Relaxed structures: Pm-3m RuAl(100) on P42/mnm SnO2(100)

10 cells of RuAl(100) on 6 of SnO2(100), with [03-1] along [010]; the film is strained by +2.1% and +0.9% in the plane and −1.1% along its normal. The learned potential PET-MAD placed the film on the substrate, for up to three pairs of terminations. DFT then relaxed up to 6 Å on each side of the interface, with the rest of the substrate held and the rest of the film rigid, and the same atoms of each slab alone.

The interface (40 Al, 96 O, 40 Ru and 48 Sn atoms), relaxed in r2SCAN+rVV10:
224
Lattice="0 9.5039 0 -9.6145 0 0 0 0 43.2" pbc="T T F"
O -6.41 1.725 6.565
O -3.206 1.725 6.565
O -0.001 1.725 6.565
O -6.41 6.477 6.565
O -3.206 6.477 6.565
O -0.001 6.477 6.565
Sn -8.013 2.321 7.599
Sn -4.808 2.321 7.599
Sn -1.603 2.321 7.599
Sn -8.013 7.073 7.599
Sn -4.808 7.073 7.599
Sn -1.603 7.073 7.599
O -6.41 3.425 8.458
O -3.205 3.425 8.458
O 0 3.425 8.458
O -6.41 8.177 8.458
O -3.205 8.177 8.458
O 0 8.177 8.458
O -8.013 0.973 9.116
O -4.809 0.973 9.116
O -1.604 0.973 9.116
O -8.013 5.725 9.116
O -4.809 5.725 9.116
O -1.604 5.725 9.116
Sn -6.411 0.005 10.001
Sn -3.206 0.005 10.001
Sn -0.001 0.005 10.001
Sn -6.411 4.757 10.001
Sn -3.206 4.757 10.001
Sn -0.001 4.757 10.001
O -8.013 3.822 10.909
O -4.809 3.822 10.909
O -1.604 3.822 10.909
O -8.013 8.574 10.909
O -4.809 8.574 10.909
O -1.604 8.574 10.909
O -6.41 1.451 11.46
O -3.205 1.451 11.46
O 0 1.451 11.46
O -6.41 6.203 11.46
O -3.205 6.203 11.46
O 0 6.203 11.46
Sn -8.012 2.376 12.373
Sn -4.807 2.376 12.373
Sn -1.602 2.376 12.373
Sn -8.012 7.128 12.373
Sn -4.807 7.128 12.373
Sn -1.602 7.128 12.373
O -6.41 3.3 13.296
O -3.205 3.3 13.296
O 0 3.3 13.296
O -6.41 8.052 13.296
O -3.205 8.052 13.296
O 0 8.052 13.296
O -8.012 0.923 13.825
O -4.807 0.923 13.825
O -1.602 0.923 13.825
O -8.012 5.676 13.825
O -4.807 5.676 13.825
O -1.602 5.676 13.825
Sn -6.41 0 14.749
Sn -3.205 0 14.749
Sn 0 0 14.749
Sn -6.41 4.752 14.749
Sn -3.205 4.752 14.749
Sn 0 4.752 14.749
O -8.012 3.828 15.672
O -4.807 3.828 15.672
O -1.602 3.828 15.672
O -8.012 8.58 15.672
O -4.807 8.58 15.672
O -1.602 8.58 15.672
O -6.41 1.452 16.201
O -3.205 1.452 16.201
O 0 1.452 16.201
O -6.41 6.204 16.201
O -3.205 6.204 16.201
O 0 6.204 16.201
Sn -8.012 2.376 17.125
Sn -4.807 2.376 17.125
Sn -1.602 2.376 17.125
Sn -8.012 7.128 17.125
Sn -4.807 7.128 17.125
Sn -1.602 7.128 17.125
O -6.41 3.3 18.048
O -3.205 3.3 18.048
O 0 3.3 18.048
O -6.41 8.052 18.048
O -3.205 8.052 18.048
O 0 8.052 18.048
O -8.012 0.923 18.577
O -4.807 0.923 18.577
O -1.602 0.923 18.577
O -8.012 5.676 18.577
O -4.807 5.676 18.577
O -1.602 5.676 18.577
Sn -6.41 0 19.501
Sn -3.205 0 19.501
Sn 0 0 19.501
Sn -6.41 4.752 19.501
Sn -3.205 4.752 19.501
Sn 0 4.752 19.501
O -8.014 3.847 20.442
O -1.605 3.844 20.436
O -4.806 3.868 20.443
O -1.609 8.591 20.435
O -8.006 8.6 20.452
O -4.806 8.597 20.462
O -9.597 1.479 20.918
O -6.42 1.481 20.933
O -3.208 1.502 20.901
O -6.406 6.207 20.95
O -3.224 6.229 20.913
O -9.607 6.255 20.881
Sn -4.813 2.4 21.836
Sn -1.603 7.098 21.844
Sn -8.025 2.379 21.888
Sn -1.591 2.373 21.866
Sn -8.013 7.114 21.867
Sn -4.803 7.087 21.887
O -6.426 3.274 22.828
O -0.012 7.975 22.831
O -3.208 3.186 22.888
O -0.007 3.222 22.882
O -3.196 7.935 22.899
O -6.381 7.987 22.859
O -1.564 0.716 23.083
O -1.645 5.466 23.075
O -4.774 0.882 23.201
O -8.105 5.584 23.224
O -7.955 0.806 23.272
O -4.841 5.61 23.354
Sn -6.3 0.034 24.205
Sn -3.122 0.071 24.164
Sn -6.553 4.734 24.282
Sn -3.221 4.718 24.287
Sn -0.131 4.83 24.295
Sn -9.538 9.445 24.255
O -8.134 7.936 25.148
O -1.304 2.245 25.227
O -4.88 3.656 25.185
O -7.764 2.969 25.258
O -1.075 6.778 25.288
Ru -1.752 3.617 26.442
Ru -0.739 0.984 26.532
Ru -8.3 4.481 26.506
Ru -5.246 5.355 26.539
Ru -2.528 6.394 26.457
O -4.355 7.226 26.47
Ru -6.952 8.703 26.547
Ru -3.925 0.087 26.617
Ru -7.68 1.631 26.586
Ru -9.431 7.445 26.631
Ru -4.456 2.441 26.66
Al -0.678 5.449 28.037
Al -7.446 6.427 27.999
Al -1.775 8.507 28.022
Al -9.435 2.751 28.119
Al -6.478 3.606 28.078
Al -5.693 0.811 28.237
Al -2.621 1.756 28.184
Al -3.57 4.53 28.162
Al -4.694 7.522 28.209
Al -8.621 9.339 28.243
Ru -7.552 1.767 29.528
Ru -4.62 2.697 29.527
Ru -1.705 3.667 29.537
Ru -8.421 4.599 29.495
Ru -5.564 5.531 29.487
Ru -2.663 6.514 29.454
Ru -9.476 7.397 29.486
Ru -6.609 8.368 29.502
Ru -3.671 9.358 29.519
Ru -0.809 0.816 29.561
Al -5.607 0.782 31.012
Al -2.719 1.755 31.032
Al -9.424 2.713 31.024
Al -6.54 3.647 31.013
Al -3.654 4.623 30.998
Al -0.77 5.549 31.007
Al -7.516 6.487 30.996
Al -4.62 7.436 30.994
Al -1.748 8.383 30.998
Al -8.484 9.33 31.02
Ru -0.781 0.793 32.462
Ru -7.511 1.743 32.462
Ru -4.627 2.693 32.462
Ru -1.742 3.644 32.462
Ru -8.472 4.594 32.462
Ru -5.588 5.545 32.462
Ru -2.704 6.495 32.462
Ru -9.434 7.445 32.462
Ru -6.549 8.396 32.462
Ru -3.665 9.346 32.462
Al -5.588 0.794 33.889
Al -2.704 1.744 33.889
Al -9.434 2.694 33.889
Al -6.549 3.645 33.889
Al -3.665 4.595 33.889
Al -0.781 5.545 33.889
Al -7.511 6.496 33.889
Al -4.626 7.446 33.889
Al -1.742 8.397 33.889
Al -8.472 9.347 33.889
Ru -0.782 0.792 35.451
Ru -7.512 1.743 35.451
Ru -4.627 2.693 35.451
Ru -1.743 3.644 35.451
Ru -8.473 4.594 35.451
Ru -5.589 5.545 35.451
Ru -2.704 6.495 35.451
Ru -9.435 7.445 35.451
Ru -6.55 8.396 35.451
Ru -3.666 9.346 35.451
Al -5.589 0.796 36.677
Al -2.705 1.746 36.677
Al -9.435 2.697 36.677
Al -6.551 3.647 36.677
Al -3.666 4.597 36.677
Al -0.782 5.548 36.677
Al -7.512 6.498 36.677
Al -4.628 7.449 36.677
Al -1.744 8.399 36.677
Al -8.474 9.349 36.677

The strained slab of Pm-3m RuAl(100) alone (40 Al and 40 Ru atoms), relaxed in r2SCAN+rVV10:
80
Lattice="0 9.5039 0 -9.6145 0 0 0 0 23.04" pbc="T T F"
Ru -4.071 0.118 6.517
Ru -0.472 0.715 6.517
Ru -7.918 2.018 6.517
Ru -4.319 2.617 6.517
Ru -2.15 3.92 6.517
Ru -8.164 4.517 6.516
Ru -5.994 5.819 6.518
Ru -2.395 6.418 6.517
Ru -0.227 7.72 6.517
Ru -6.242 8.318 6.516
Al -5.79 0.964 7.996
Al -2.6 1.769 7.996
Al -0.021 2.865 7.996
Al -6.447 3.67 7.997
Al -3.867 4.766 7.997
Al -0.677 5.57 7.996
Al -7.713 6.667 7.996
Al -4.524 7.472 7.997
Al -1.945 8.568 7.996
Al -8.369 9.372 7.997
Ru -0.77 0.863 9.38
Ru -7.62 1.87 9.38
Ru -4.616 2.763 9.38
Ru -1.852 3.771 9.38
Ru -8.462 4.664 9.38
Ru -5.698 5.672 9.38
Ru -2.693 6.565 9.38
Ru -9.544 7.573 9.38
Ru -6.539 8.466 9.38
Ru -3.775 9.474 9.381
Al -5.667 0.905 10.881
Al -2.724 1.828 10.881
Al -9.512 2.806 10.881
Al -6.57 3.728 10.881
Al -3.744 4.707 10.881
Al -0.801 5.629 10.881
Al -7.59 6.607 10.881
Al -4.647 7.53 10.881
Al -1.821 8.508 10.881
Al -8.493 9.431 10.881
Ru -0.83 0.891 12.321
Ru -7.561 1.841 12.321
Ru -4.676 2.791 12.321
Ru -1.792 3.742 12.321
Ru -8.522 4.692 12.321
Ru -5.638 5.643 12.321
Ru -2.753 6.593 12.321
Ru -9.483 7.543 12.321
Ru -6.599 8.494 12.321
Ru -3.715 9.444 12.321
Al -5.637 0.892 13.747
Al -2.753 1.842 13.747
Al -9.483 2.792 13.747
Al -6.599 3.743 13.747
Al -3.715 4.693 13.747
Al -0.83 5.644 13.747
Al -7.56 6.594 13.747
Al -4.676 7.544 13.747
Al -1.792 8.495 13.747
Al -8.522 9.445 13.747
Ru -0.831 0.89 15.309
Ru -7.561 1.841 15.309
Ru -4.677 2.791 15.309
Ru -1.793 3.742 15.309
Ru -8.523 4.692 15.309
Ru -5.638 5.643 15.309
Ru -2.754 6.593 15.309
Ru -9.484 7.543 15.309
Ru -6.6 8.494 15.309
Ru -3.716 9.444 15.309
Al -5.639 0.894 16.536
Al -2.755 1.844 16.536
Al -9.485 2.795 16.536
Al -6.6 3.745 16.536
Al -3.716 4.695 16.536
Al -0.832 5.646 16.536
Al -7.562 6.596 16.536
Al -4.678 7.547 16.536
Al -1.793 8.497 16.536
Al -8.523 9.447 16.536

The interface (40 Al, 96 O, 40 Ru and 48 Sn atoms), relaxed in r2SCAN+rVV10:
224
Lattice="0 9.5039 0 -9.6145 0 0 0 0 44.8" pbc="T T F"
O -6.41 1.725 7.128
O -3.206 1.725 7.128
O -0.001 1.725 7.128
O -6.41 6.477 7.128
O -3.206 6.477 7.128
O -0.001 6.477 7.128
Sn -8.013 2.321 8.162
Sn -4.808 2.321 8.162
Sn -1.603 2.321 8.162
Sn -8.013 7.073 8.162
Sn -4.808 7.073 8.162
Sn -1.603 7.073 8.162
O -6.41 3.425 9.021
O -3.205 3.425 9.021
O 0 3.425 9.021
O -6.41 8.177 9.021
O -3.205 8.177 9.021
O 0 8.177 9.021
O -8.013 0.973 9.679
O -4.809 0.973 9.679
O -1.604 0.973 9.679
O -8.013 5.725 9.679
O -4.809 5.725 9.679
O -1.604 5.725 9.679
Sn -6.411 0.005 10.564
Sn -3.206 0.005 10.564
Sn -0.001 0.005 10.564
Sn -6.411 4.757 10.564
Sn -3.206 4.757 10.564
Sn -0.001 4.757 10.564
O -8.013 3.822 11.471
O -4.809 3.822 11.471
O -1.604 3.822 11.471
O -8.013 8.574 11.471
O -4.809 8.574 11.471
O -1.604 8.574 11.471
O -6.41 1.451 12.023
O -3.205 1.451 12.023
O 0 1.451 12.023
O -6.41 6.203 12.023
O -3.205 6.203 12.023
O 0 6.203 12.023
Sn -8.012 2.376 12.935
Sn -4.807 2.376 12.935
Sn -1.602 2.376 12.935
Sn -8.012 7.128 12.935
Sn -4.807 7.128 12.935
Sn -1.602 7.128 12.935
O -6.41 3.3 13.859
O -3.205 3.3 13.859
O 0 3.3 13.859
O -6.41 8.052 13.859
O -3.205 8.052 13.859
O 0 8.052 13.859
O -8.012 0.923 14.388
O -4.807 0.923 14.388
O -1.602 0.923 14.388
O -8.012 5.676 14.388
O -4.807 5.676 14.388
O -1.602 5.676 14.388
Sn -6.41 0 15.312
Sn -3.205 0 15.312
Sn 0 0 15.312
Sn -6.41 4.752 15.312
Sn -3.205 4.752 15.312
Sn 0 4.752 15.312
O -8.012 3.828 16.235
O -4.807 3.828 16.235
O -1.602 3.828 16.235
O -8.012 8.58 16.235
O -4.807 8.58 16.235
O -1.602 8.58 16.235
O -6.41 1.452 16.764
O -3.205 1.452 16.764
O 0 1.452 16.764
O -6.41 6.204 16.764
O -3.205 6.204 16.764
O 0 6.204 16.764
Sn -8.012 2.376 17.688
Sn -4.807 2.376 17.688
Sn -1.602 2.376 17.688
Sn -8.012 7.128 17.688
Sn -4.807 7.128 17.688
Sn -1.602 7.128 17.688
O -6.41 3.3 18.611
O -3.205 3.3 18.611
O 0 3.3 18.611
O -6.41 8.052 18.611
O -3.205 8.052 18.611
O 0 8.052 18.611
O -8.012 0.923 19.14
O -4.807 0.923 19.14
O -1.602 0.923 19.14
O -8.012 5.676 19.14
O -4.807 5.676 19.14
O -1.602 5.676 19.14
Sn -6.41 0 20.064
Sn -3.205 0 20.064
Sn 0 0 20.064
Sn -6.41 4.752 20.064
Sn -3.205 4.752 20.064
Sn 0 4.752 20.064
O -4.808 3.847 21.01
O -1.595 3.803 20.959
O -8.012 3.852 21.011
O -8.017 8.576 20.982
O -4.811 8.569 20.984
O -1.602 8.624 21.009
O -3.273 1.449 21.493
O -9.544 1.451 21.501
O -6.425 1.464 21.529
O -6.406 6.187 21.514
O -3.137 6.231 21.508
O -0.061 6.195 21.561
Sn -1.594 2.293 22.33
Sn -8.056 7.115 22.4
Sn -4.771 7.084 22.41
Sn -7.977 2.401 22.468
Sn -4.84 2.401 22.474
Sn -1.62 7.232 22.509
O -3.134 3.256 23.287
O -0.008 3.265 23.332
O -6.423 7.968 23.295
O -3.265 8.096 23.429
O -0.018 8.118 23.424
O -6.408 3.361 23.455
O -1.659 0.879 23.754
O -5.022 0.916 23.907
O -4.587 5.634 23.866
O -7.98 5.727 23.881
O -8.051 0.994 24.036
O -1.576 5.797 24.045
Sn -9.542 4.751 24.651
Sn -6.611 9.303 24.725
Sn -3.342 0.182 24.826
Sn -3.096 4.58 24.784
Sn -0.117 0.114 24.983
Sn -6.282 4.9 24.96
O -4.261 3.343 25.807
O -1.384 3.923 25.8
O -8.177 8.27 25.752
O -8.132 4.155 25.94
O -5.33 8.563 25.977
O -1.841 8.219 26.793
Al -4.07 2.949 27.534
Al -8.567 7.713 27.453
Al -2.973 0.003 27.581
Al -1.162 3.864 27.605
Al -7.873 4.725 27.64
Al -0.124 1.075 27.656
Al -5.076 5.742 27.67
Al -2.078 6.683 27.658
Al -5.799 8.578 27.686
Al -6.875 1.973 27.833
Ru -2.096 1.961 28.92
Ru -3.081 4.845 28.927
Ru -0.12 5.799 28.888
Ru -1.042 8.594 28.939
Ru -7.804 0.059 29
Ru -4.905 1.009 28.982
Ru -8.839 2.908 29.049
Ru -6.887 6.71 28.991
Ru -5.934 3.856 29.055
Ru -3.977 7.633 29.091
Al -2.984 0.066 30.475
Al -0.17 0.993 30.486
Al -6.867 1.948 30.542
Al -3.974 2.922 30.48
Al -1.142 3.893 30.46
Al -7.851 4.82 30.505
Al -4.98 5.752 30.529
Al -2.018 6.701 30.486
Al -8.805 7.662 30.478
Al -5.912 8.616 30.512
Ru -2.066 1.97 31.948
Ru -3.027 4.82 31.949
Ru -0.143 5.758 31.948
Ru -1.099 8.612 31.933
Ru -7.839 0.058 31.962
Ru -4.937 1.011 31.959
Ru -8.812 2.91 31.962
Ru -5.912 3.858 31.976
Ru -6.883 6.718 31.968
Ru -3.976 7.665 31.963
Al -3.027 0.061 33.388
Al -0.143 1.011 33.388
Al -6.873 1.962 33.388
Al -3.989 2.912 33.388
Al -1.104 3.862 33.388
Al -7.835 4.813 33.388
Al -4.95 5.763 33.388
Al -2.066 6.714 33.388
Al -8.796 7.664 33.388
Al -5.912 8.614 33.388
Ru -7.832 0.062 34.87
Ru -4.948 1.012 34.87
Ru -2.063 1.963 34.87
Ru -8.794 2.913 34.87
Ru -5.909 3.864 34.87
Ru -3.025 4.814 34.87
Ru -0.141 5.764 34.87
Ru -6.871 6.715 34.87
Ru -3.986 7.665 34.87
Ru -1.102 8.616 34.87
Al -3.026 0.063 36.328
Al -0.141 1.013 36.328
Al -6.872 1.964 36.328
Al -3.987 2.914 36.328
Al -1.103 3.864 36.328
Al -7.833 4.815 36.328
Al -4.949 5.765 36.328
Al -2.064 6.715 36.328
Al -8.794 7.666 36.328
Al -5.91 8.616 36.328
Ru -7.833 0.063 37.685
Ru -4.948 1.013 37.685
Ru -2.064 1.964 37.685
Ru -8.794 2.914 37.685
Ru -5.91 3.865 37.685
Ru -3.026 4.815 37.685
Ru -0.141 5.765 37.685
Ru -6.871 6.716 37.685
Ru -3.987 7.666 37.685
Ru -1.103 8.617 37.685

The strained slab of Pm-3m RuAl(100) alone (40 Al and 40 Ru atoms), relaxed in r2SCAN+rVV10:
80
Lattice="0 9.5039 0 -9.6145 0 0 0 0 23.04" pbc="T T F"
Al -3.024 0.069 6.558
Al -0.14 1.02 6.558
Al -6.87 1.97 6.558
Al -3.986 2.92 6.558
Al -1.101 3.871 6.558
Al -7.832 4.821 6.558
Al -4.947 5.771 6.558
Al -2.063 6.722 6.558
Al -8.793 7.672 6.558
Al -5.909 8.623 6.558
Ru -7.831 0.069 7.76
Ru -4.947 1.019 7.76
Ru -2.063 1.97 7.76
Ru -8.793 2.92 7.76
Ru -5.909 3.87 7.76
Ru -3.024 4.821 7.76
Ru -0.14 5.771 7.76
Ru -6.87 6.722 7.76
Ru -3.986 7.672 7.76
Ru -1.101 8.622 7.76
Al -3.024 0.069 9.329
Al -0.14 1.019 9.329
Al -6.87 1.969 9.329
Al -3.986 2.92 9.329
Al -1.101 3.87 9.329
Al -7.831 4.821 9.329
Al -4.947 5.771 9.329
Al -2.063 6.721 9.329
Al -8.793 7.672 9.329
Al -5.909 8.622 9.329
Ru -7.831 0.068 10.761
Ru -4.947 1.019 10.761
Ru -2.063 1.969 10.761
Ru -8.793 2.92 10.761
Ru -5.909 3.87 10.761
Ru -3.024 4.82 10.761
Ru -0.14 5.771 10.761
Ru -6.87 6.721 10.761
Ru -3.986 7.671 10.761
Ru -1.101 8.622 10.761
Al -3.025 0.068 12.209
Al -0.14 1.018 12.209
Al -6.87 1.969 12.209
Al -3.986 2.919 12.209
Al -1.102 3.869 12.209
Al -7.832 4.82 12.209
Al -4.947 5.77 12.209
Al -2.063 6.721 12.209
Al -8.793 7.671 12.209
Al -5.909 8.621 12.209
Ru -7.829 0.069 13.691
Ru -4.945 1.02 13.691
Ru -2.061 1.97 13.691
Ru -8.791 2.92 13.691
Ru -5.907 3.871 13.691
Ru -3.022 4.821 13.691
Ru -0.138 5.771 13.691
Ru -6.868 6.722 13.691
Ru -3.984 7.672 13.691
Ru -1.099 8.623 13.691
Al -3.023 0.07 15.149
Al -0.139 1.02 15.149
Al -6.869 1.971 15.149
Al -3.985 2.921 15.149
Al -1.1 3.871 15.149
Al -7.83 4.822 15.149
Al -4.946 5.772 15.149
Al -2.062 6.723 15.149
Al -8.792 7.673 15.149
Al -5.907 8.623 15.149
Ru -7.83 0.07 16.506
Ru -4.946 1.02 16.506
Ru -2.061 1.971 16.506
Ru -8.791 2.921 16.506
Ru -5.907 3.872 16.506
Ru -3.023 4.822 16.506
Ru -0.138 5.772 16.506
Ru -6.869 6.723 16.506
Ru -3.984 7.673 16.506
Ru -1.1 8.624 16.506
